Relaxed structures from a DFT study of the aqueous equilibrium [Si(C2O4)(OH)3]⁻ + H2O ⇌ [Si(C2O4)(OH)4]²⁻ + H⁺; ligand, in any protonation state: oxalate

They can include metastable forms and fragments. Learned potentials proposed many of the starting structures.

A dissolved species (2 C, 2 H, 7 O and 1 Si atoms, charge -2, singlet), relaxed in B3LYP-D4 in a continuum of water:
12
pbc="F F F"
Si 1.455 -0.423 0.016
O 0.583 1.028 0.395
C -0.691 1.36 0.354
O -1.072 2.459 0.727
C -1.713 0.331 -0.208
O -1.472 -0.12 -1.36
O -2.696 0.084 0.517
O 1.177 -0.653 -1.592
O 2.941 -0.244 0.442
O 0.575 -1.614 0.771
H 0.221 -0.511 -1.791
H 0.692 -1.697 1.728

A dissolved species (2 C, 4 H, 8 O and 1 Si atoms, charge -2, singlet), relaxed in B3LYP-D4 in a continuum of water:
15
pbc="F F F"
Si 0.293 0.052 0.615
O -1.05 0.949 -0.459
C -1.283 0.475 -1.624
O -2.089 0.918 -2.445
C -0.413 -0.774 -1.934
O 0.372 -1.07 -0.968
O -0.51 -1.376 -3.006
O 1.528 0.997 -0.193
O 1.427 -1.013 1.398
O -1.049 -0.912 1.196
O 0.113 1.283 1.832
H 1.625 1.857 0.236
H 2.334 -0.724 1.233
H -0.722 -1.698 1.653
H -0.575 1.038 2.464

A dissolved species with 12 outer waters (2 C, 28 H, 20 O and 1 Si atoms, charge -2, singlet), relaxed in B3LYP-D4 in a continuum of water:
51
pbc="F F F"
Si 0.526 -0.052 0.806
O -0.903 0.991 0.113
C -1.636 0.484 -0.796
O -2.544 1.077 -1.391
C -1.255 -0.987 -1.089
O -0.252 -1.363 -0.394
O -1.882 -1.675 -1.9
O 1.476 0.543 -0.546
O 1.762 -1.195 1.222
O -0.538 -0.632 2.053
O 0.99 1.307 1.807
H 1.208 1.433 -0.86
H 2.557 -1.096 0.68
H -0.89 -1.536 1.929
H 0.935 1.092 2.748
O 0.975 3.241 -1.289
H 0.046 3.474 -1.068
H 1.492 3.472 -0.486
O -4.267 0.133 -3.366
H -3.632 0.412 -2.668
H -4.78 0.932 -3.559
O -1.498 -3.311 1.797
H -0.561 -3.606 1.666
H -1.749 -3.655 2.667
O 1.88 -3.647 -2.243
H 1.886 -2.677 -2.407
H 0.929 -3.875 -2.149
O 1.874 -0.907 -2.754
H 2.723 -0.593 -3.099
H 1.721 -0.374 -1.923
O 2.503 3.387 1.057
H 2.426 4.094 1.713
H 1.967 2.626 1.412
O -1.729 3.824 -0.556
H -1.545 3.657 0.4
H -2.124 2.986 -0.867
O -0.863 -4.248 -1.966
H -1.222 -4.684 -2.753
H -1.266 -3.346 -1.968
O -1.049 3.262 2.106
H -1.708 2.592 2.401
H -0.269 2.692 1.922
O -2.556 0.993 2.769
H -2.696 0.841 3.715
H -1.816 0.371 2.513
O 4.09 1.286 -0.162
H 3.9 2.117 0.31
H 3.181 0.929 -0.317
O 1.151 -3.799 1.347
H 1.411 -2.836 1.305
H 1.621 -4.154 2.115
